Relaxed surfaces of AlNbO4 (Pbcn)

Miller indices refer to the conventional cell with roughly a = 4.5 Å, b = 11.3 Å, c = 4.8 Å. A slab's termination, or an adsorbate's site, needn't be the most stable one. Unless it was free, the lattice is the bulk crystal's, which may come from another functional.

A (001) slab (12 Al, 12 Nb and 48 O atoms), relaxed in r2SCAN:
72
Lattice="4.478 0 0 0 11.2994 0 0 0 28.3231" pbc="T T F"
O 0.467 2.292 7.259
O 1.772 7.942 7.259
O 1.136 5.171 7.362
O 1.103 10.82 7.362
Al 0.062 0.813 8.218
Nb 0.198 3.864 8.222
Al 2.177 6.463 8.218
Nb 2.041 9.513 8.222
O 3.217 5.035 8.865
O 3.5 10.684 8.865
O 3.302 2.079 9.028
O 3.415 7.729 9.028
O 1.006 0.712 9.779
O 1.193 3.608 9.784
O 1.233 6.362 9.779
O 1.046 9.258 9.784
Al 2.267 4.947 10.543
Al 4.45 10.597 10.543
Nb 2.312 1.898 10.604
Nb 4.405 7.548 10.604
O 3.423 0.616 11.419
O 3.218 3.554 11.35
O 3.295 6.266 11.419
O 3.499 9.204 11.35
O 1.193 5.028 12.127
O 1.046 10.678 12.127
O 0.946 2.148 12.185
O 1.293 7.797 12.185
Al 4.47 0.748 12.987
Nb 0.052 3.775 12.968
Al 2.247 6.397 12.987
Nb 2.187 9.424 12.968
O 3.406 2.093 13.775
O 3.263 4.987 13.787
O 3.311 7.743 13.775
O 3.454 10.637 13.787
O 1.024 0.663 14.536
O 1.167 3.556 14.549
O 1.215 6.312 14.536
O 1.072 9.206 14.549
Al 2.231 4.902 15.336
Al 0.008 10.552 15.336
Nb 2.291 1.875 15.355
Nb 4.426 7.525 15.355
O 3.185 3.502 16.138
O 3.532 9.152 16.138
O 3.432 0.621 16.196
O 3.285 6.271 16.196
O 1.183 5.034 16.904
O 1.056 10.683 16.904
O 0.979 2.096 16.973
O 1.26 7.745 16.973
Nb 0.073 3.751 17.72
Nb 2.166 9.401 17.72
Al 0.028 0.702 17.78
Al 2.211 6.352 17.78
O 3.432 2.041 18.539
O 3.245 4.938 18.544
O 3.285 7.691 18.539
O 3.472 10.587 18.544
O 1.063 3.571 19.295
O 1.176 9.22 19.295
O 0.978 0.615 19.458
O 1.261 6.265 19.458
Nb 2.437 1.786 20.101
Al 2.301 4.837 20.105
Nb 4.28 7.436 20.101
Al 4.416 10.486 20.105
O 3.375 0.479 20.961
O 3.342 6.129 20.961
O 2.706 3.358 21.064
O 4.011 9.007 21.064

A (110) slab (12 Al, 12 Nb and 48 O atoms), relaxed in r2SCAN:
72
Lattice="4.7595 0 0 0 12.1544 0 0 0 26.9386" pbc="T T F"
O 1.325 3.985 7.124
O 1.055 10.062 7.124
O 0.674 0.7 7.701
O 1.706 6.778 7.701
Al 1.205 2.37 7.874
Al 1.174 8.447 7.874
O 2.83 2.055 8.447
O 4.309 8.132 8.447
Nb 1.374 5.166 8.594
Nb 1.006 11.243 8.594
O 0.392 3.239 9.201
O 1.987 9.317 9.201
O 2.858 4.571 9.558
O 4.281 10.648 9.558
Nb 3.582 2.509 10.051
O 0.35 5.869 10.123
Nb 3.557 8.587 10.051
O 2.03 11.946 10.123
O 4.429 0.912 10.607
O 2.71 6.989 10.607
Al 3.599 5.378 11.103
Al 3.54 11.455 11.103
O 2 2.347 11.253
O 0.38 8.424 11.253
Al 1.196 0.669 11.644
O 4.336 3.756 11.61
Al 1.183 6.746 11.644
O 2.803 9.833 11.61
O 2.008 5.064 12.08
O 0.372 11.141 12.08
O 2.749 0.213 12.568
O 4.39 6.291 12.568
Nb 1.159 3.492 12.776
Nb 1.221 9.569 12.776
O 0.369 1.583 13.073
O 2.01 7.66 13.073
O 2.749 2.845 13.866
O 4.39 8.922 13.866
Nb 3.538 0.936 14.162
Nb 3.601 7.013 14.162
O 0.37 4.214 14.371
O 2.01 10.291 14.371
O 2.752 5.441 14.858
O 4.387 11.518 14.858
O 1.956 0.671 15.328
Al 3.576 3.759 15.294
O 0.424 6.749 15.328
Al 3.563 9.836 15.294
O 4.38 2.081 15.685
O 2.76 8.158 15.685
Al 1.161 5.126 15.836
Al 1.219 11.204 15.836
O 2.049 3.516 16.331
O 0.33 9.593 16.331
O 4.41 4.636 16.816
O 2.73 10.713 16.816
Nb 1.203 1.918 16.888
Nb 1.177 7.995 16.888
O 1.902 5.934 17.381
O 0.478 12.011 17.381
O 2.772 1.188 17.737
O 4.367 7.265 17.737
Nb 3.386 5.339 18.345
Nb 3.754 11.416 18.345
O 0.45 2.372 18.492
O 1.929 8.449 18.492
Al 3.585 2.058 19.064
Al 3.554 8.135 19.064
O 3.054 3.727 19.238
O 4.086 9.804 19.238
O 3.705 0.442 19.815
O 3.434 6.519 19.815

A (111) slab (16 Al, 16 Nb and 64 O atoms), relaxed in r2SCAN:
96
Lattice="6.535 0 0 3.0685 11.7607 0 0 0 28.1483" pbc="T T F"
O 3.699 2.67 7.202
O 8.671 9.95 8.048
O 3.761 5.284 8.308
O 5.958 1.056 8.379
O 6.634 8.409 8.416
Nb 3.596 3.477 8.699
O 1.482 3.694 8.787
Al 8.417 8.356 8.849
O 3.763 8.071 8.92
Al 6.748 2.444 9.061
O 6.487 10.998 9.221
O 5.627 3.757 9.289
Nb 5.274 9.277 9.273
Nb 8.507 11.279 9.283
O 1.776 6.559 9.393
O 4.068 10.93 9.556
Al 3.702 6.34 9.741
Nb 7.017 5.184 9.797
O 3.473 1.773 10.011
Al 2.239 0.398 10.082
O 5.551 6.337 10.168
O 0.923 1.731 10.527
O 8.375 9.165 10.48
O 3.486 4.781 10.862
O 5.597 8.922 11.053
O 5.288 0.117 11.241
O 7.358 4.502 11.456
O 3.608 7.303 11.516
Al 4.014 1.404 11.752
O 5.715 11.708 11.77
Al 5.441 7.255 11.934
O 5.263 2.793 12.059
Nb 2.199 8.41 12.147
O 7.316 7.081 12.151
Nb 0.703 2.448 12.386
O 2.693 2.641 12.445
O 3.499 9.995 12.528
Nb 3.895 4.324 12.589
O 5.359 5.57 12.778
O 7.472 9.911 12.925
Nb 5.499 10.145 12.938
Al 8.757 11.276 12.94
Al 7.191 5.435 13.123
O 0.468 0.863 13.305
O 2.517 5.401 13.416
O 5.358 8.262 13.497
O 4.39 0.795 13.556
O 7.107 3.714 13.874
O 2.497 8.046 14.275
O 5.214 10.966 14.593
O 4.246 3.498 14.651
O 7.086 6.359 14.733
O 9.136 10.898 14.844
Al 2.413 6.326 15.025
Al 0.847 0.485 15.209
Nb 4.105 1.616 15.21
O 2.131 1.849 15.223
O 4.244 6.191 15.37
O 6.104 1.766 15.621
Nb 5.708 7.437 15.56
O 6.91 9.12 15.703
Nb 8.901 9.313 15.762
Nb 7.404 3.351 16.001
O 2.287 4.68 15.997
O 4.341 8.967 16.089
Al 4.163 4.505 16.214
O 3.888 0.052 16.378
Al 5.59 10.357 16.396
O 5.996 4.457 16.632
O 2.246 7.258 16.692
O 4.316 11.643 16.908
O 4.006 2.838 17.095
O 6.118 6.98 17.287
O 8.681 10.03 17.621
O 1.228 2.596 17.669
O 4.053 5.423 17.98
O 6.131 9.987 18.137
Al 7.365 11.362 18.066
Al 5.901 5.421 18.408
Nb 2.586 6.577 18.352
O 5.535 0.831 18.593
O 7.827 5.201 18.756
Nb 1.097 0.481 18.865
O 3.117 0.763 18.927
Nb 4.329 2.483 18.876
O 3.977 8.004 18.859
Al 2.855 9.317 19.087
O 5.84 3.689 19.228
Al 1.186 3.405 19.299
O 8.122 8.066 19.361
Nb 6.008 8.284 19.449
O 2.97 3.351 19.733
O 5.842 6.477 19.84
O 3.646 10.704 19.769
O 0.932 1.811 20.1
O 5.904 9.09 20.947

A (101) slab (16 Al, 16 Nb and 64 O atoms), relaxed in r2SCAN:
96
Lattice="6.535 0 0 0 11.2994 0 0 0 29.0671" pbc="T T F"
O 5.39 10.622 7.165
O 5.436 7.777 7.58
O 3.485 6.401 8.419
O 3.167 9.224 8.449
Nb 5.285 9.449 8.397
O 1.175 0.603 8.79
Al 5.296 6.506 8.813
O 0.744 9.075 8.905
O 0.649 6.245 8.967
Nb 2.148 7.491 8.97
Al 1.908 10.344 9.067
O 0.828 3.409 9.213
O 5.261 4.901 9.834
Nb 0.63 1.822 10.067
O 5.149 2.099 10.067
O 5.191 10.743 10.134
O 5.208 7.661 10.22
Al 0.631 4.862 10.271
O 2.753 2.102 10.452
Al 3.955 0.714 10.587
Nb 3.964 3.695 10.63
O 2.505 4.94 10.672
O 2.638 10.638 10.666
O 2.507 7.692 10.778
O 0.487 3.58 11.716
O 0.543 6.246 11.68
O 0.48 0.692 11.781
O 0.436 9.169 11.849
Al 5.754 10.584 11.896
Nb 5.684 7.53 11.983
Al 2.392 6.33 12.079
Nb 2.464 9.373 12.247
O 4.385 0.705 12.331
O 4.412 9.232 12.265
O 4.306 3.569 12.419
O 4.248 6.254 12.387
O 2.286 7.758 13.304
O 2.292 4.971 13.387
O 2.187 2.134 13.511
Nb 0.814 3.748 13.538
Al 0.905 0.773 13.578
O 2.195 10.672 13.561
Al 4.124 4.935 13.749
O 6.113 10.693 13.822
Nb 4.148 1.845 13.883
O 6.16 2.115 13.915
O 5.993 5.011 14.02
O 5.957 7.787 14.114
O 4.044 3.513 14.953
O 4.008 6.289 15.047
O 3.888 0.607 15.245
O 3.841 9.185 15.152
Nb 5.854 9.455 15.184
Al 5.877 6.364 15.318
O 1.271 0.628 15.506
Nb 2.652 7.552 15.53
Al 2.562 10.526 15.489
O 1.28 9.165 15.556
O 1.175 6.329 15.68
O 1.18 3.541 15.763
O 5.695 7.73 16.648
O 5.753 5.046 16.68
O 5.616 10.595 16.736
Nb 1.002 1.926 16.82
O 5.59 2.067 16.802
Al 1.075 4.97 16.988
Nb 4.317 3.77 17.084
Al 4.247 0.716 17.171
O 3.03 2.131 17.218
O 2.986 10.608 17.286
O 2.923 5.054 17.387
O 2.979 7.719 17.351
O 0.959 3.607 18.29
O 0.829 0.662 18.401
O 0.962 6.36 18.396
Nb 6.037 7.604 18.437
Al 6.047 10.585 18.48
O 0.714 9.197 18.615
O 4.793 3.638 18.847
Al 2.835 6.437 18.796
O 4.81 0.557 18.933
O 4.852 9.2 19
Nb 2.837 9.478 19
O 4.74 6.399 19.233
O 2.638 7.89 19.854
Al 1.559 0.955 20
Nb 1.319 3.808 20.097
O 2.818 5.054 20.1
O 2.722 2.225 20.163
Al 4.705 4.793 20.254
O 2.292 10.696 20.277
O 0.299 2.075 20.618
O 6.516 4.898 20.648
Nb 4.717 1.851 20.67
O 4.565 3.523 21.487
O 4.611 0.678 21.902
